Relaxed point defects in ZrCu3Ni2 (Imm2)

Each is one defect in a periodic cell, named by the atoms that it adds and removes. Nearby atoms may have rearranged, and its site needn't be the most stable one. Unless it was free, the lattice is the bulk crystal's, which may come from another functional.

One Zr vacancy (Cu24Ni16Zr7), relaxed in r2SCAN:
47
Lattice="0 9.49 0 -4.8203 -4.745 6.7049 4.8203 4.745 6.7049" pbc="T T T"
Cu 0.001 0.827 2.282
Cu 0.001 3.495 2.601
Cu 0.001 5.948 2.592
Zr -2.378 2.334 3.313
Zr -2.366 7.153 3.316
Zr 2.367 7.153 3.316
Zr 2.38 11.824 3.313
Ni -1.172 -0.036 4.16
Ni -1.205 4.733 4.24
Ni 1.206 4.733 4.24
Ni 1.174 9.454 4.16
Cu 0.001 2.381 5.03
Cu 0.001 7.106 5.035
Cu -2.407 -1.188 5.89
Cu -2.412 1.213 5.902
Cu -2.536 3.579 5.913
Cu 2.538 3.579 5.913
Cu -2.511 5.931 5.897
Cu 2.513 5.931 5.897
Cu 2.409 8.302 5.89
Cu 2.414 10.703 5.902
Zr 0.001 9.488 6.647
Zr 0.001 4.739 6.652
Ni -1.222 2.415 7.542
Ni 1.223 2.415 7.542
Ni -1.218 7.101 7.538
Ni 1.219 7.101 7.538
Ni -3.621 -2.371 7.578
Ni -3.648 2.427 7.63
Ni 3.623 7.119 7.578
Ni 3.65 11.917 7.63
Cu -2.404 4.747 8.328
Cu 2.406 4.747 8.328
Cu -2.427 0.002 8.396
Cu 2.429 9.492 8.396
Cu 0.001 1.193 9.206
Cu 0.001 5.928 9.243
Cu 0.001 8.307 9.214
Cu 0.001 3.57 9.258
Ni -1.193 0.009 10.865
Ni -1.199 4.76 10.915
Ni 1.2 4.76 10.915
Ni 1.195 9.5 10.865
Cu 0.001 2.315 11.758
Cu 0.001 7.199 11.768
Cu 0.001 0.006 13.241
Zr 0.001 4.757 13.403

One Ni vacancy (Cu24Ni15Zr8), relaxed in r2SCAN:
47
Lattice="0 9.49 0 -4.8203 -4.745 6.7049 4.8203 4.745 6.7049" pbc="T T T"
Zr -0.002 0 0.004
Cu 0.001 3.56 2.538
Cu 0.001 5.93 2.538
Cu 0.056 1.163 2.622
Cu 0.056 8.327 2.622
Ni -1.182 0 4.238
Ni -1.204 4.745 4.195
Ni 1.201 4.745 4.198
Cu -0.019 2.405 5.032
Cu -0.019 7.085 5.032
Cu 2.363 8.308 5.831
Cu 2.363 10.672 5.831
Cu -2.443 -1.197 5.889
Cu -2.443 1.197 5.889
Cu 2.423 3.545 5.879
Cu -2.413 3.553 5.887
Cu -2.413 5.938 5.887
Cu 2.423 5.945 5.879
Zr -0.024 0 6.653
Zr 0.016 4.745 6.671
Zr 4.779 9.49 6.665
Ni -1.22 2.358 7.547
Ni 1.208 2.364 7.524
Ni -1.22 7.132 7.547
Ni 1.208 7.126 7.524
Ni -3.612 -2.4 7.571
Ni -3.612 2.4 7.571
Ni 3.602 7.115 7.563
Ni 3.602 11.865 7.563
Cu -2.384 4.745 8.34
Cu -2.422 0 8.361
Cu 2.404 4.745 8.369
Cu 2.393 9.49 8.356
Cu 0.016 1.176 9.227
Cu -0.003 3.564 9.225
Cu -0.003 5.926 9.225
Cu 0.016 8.314 9.227
Zr -2.388 -2.349 10.014
Zr -2.388 2.349 10.014
Zr 2.419 2.38 10.017
Zr 2.419 7.11 10.017
Ni -1.19 0 10.891
Ni -1.238 4.745 10.872
Ni 1.183 4.745 10.899
Ni 1.196 9.49 10.913
Cu -0.001 2.365 11.726
Cu -0.001 7.125 11.726

One Cu vacancy (Cu23Ni16Zr8), relaxed in r2SCAN:
47
Lattice="0 9.49 0 -4.8203 -4.745 6.7049 4.8203 4.745 6.7049" pbc="T T T"
Cu 0 3.487 2.548
Cu 0 5.932 2.537
Cu 0 8.432 2.502
Zr -2.375 2.343 3.303
Zr 2.375 2.343 3.303
Ni -1.178 0.075 4.164
Ni -1.194 4.729 4.186
Ni 1.194 4.729 4.186
Ni 1.178 9.565 4.164
Cu 0 2.381 5.033
Cu 0 7.115 5.021
Cu -2.399 -1.193 5.883
Cu -2.42 1.193 5.891
Cu -2.415 3.549 5.88
Cu 2.415 3.549 5.88
Cu -2.409 5.939 5.875
Cu 2.409 5.939 5.875
Cu 2.399 8.297 5.883
Cu 2.42 10.683 5.891
Zr 0 0.009 6.662
Zr 0 4.749 6.661
Ni -3.62 -2.414 7.572
Ni -3.609 2.394 7.567
Ni -1.215 2.367 7.553
Ni 1.215 2.367 7.553
Ni -1.218 7.107 7.552
Ni 1.218 7.107 7.552
Ni 3.62 7.076 7.572
Ni 3.609 11.884 7.567
Cu -2.41 -0.003 8.377
Cu -2.383 4.737 8.353
Cu 2.383 4.737 8.353
Cu 2.41 9.487 8.377
Cu 0 1.175 9.24
Cu 0 3.56 9.238
Cu 0 5.92 9.243
Cu 0 8.301 9.239
Zr -2.43 2.391 10.014
Zr 2.43 2.391 10.014
Ni -1.198 -0.007 10.901
Ni -1.202 4.737 10.902
Ni 1.202 4.737 10.902
Ni 1.198 9.484 10.901
Cu 0 2.374 11.711
Cu 0 7.126 11.723
Zr 0 0.031 13.394
Zr 0 4.733 13.39
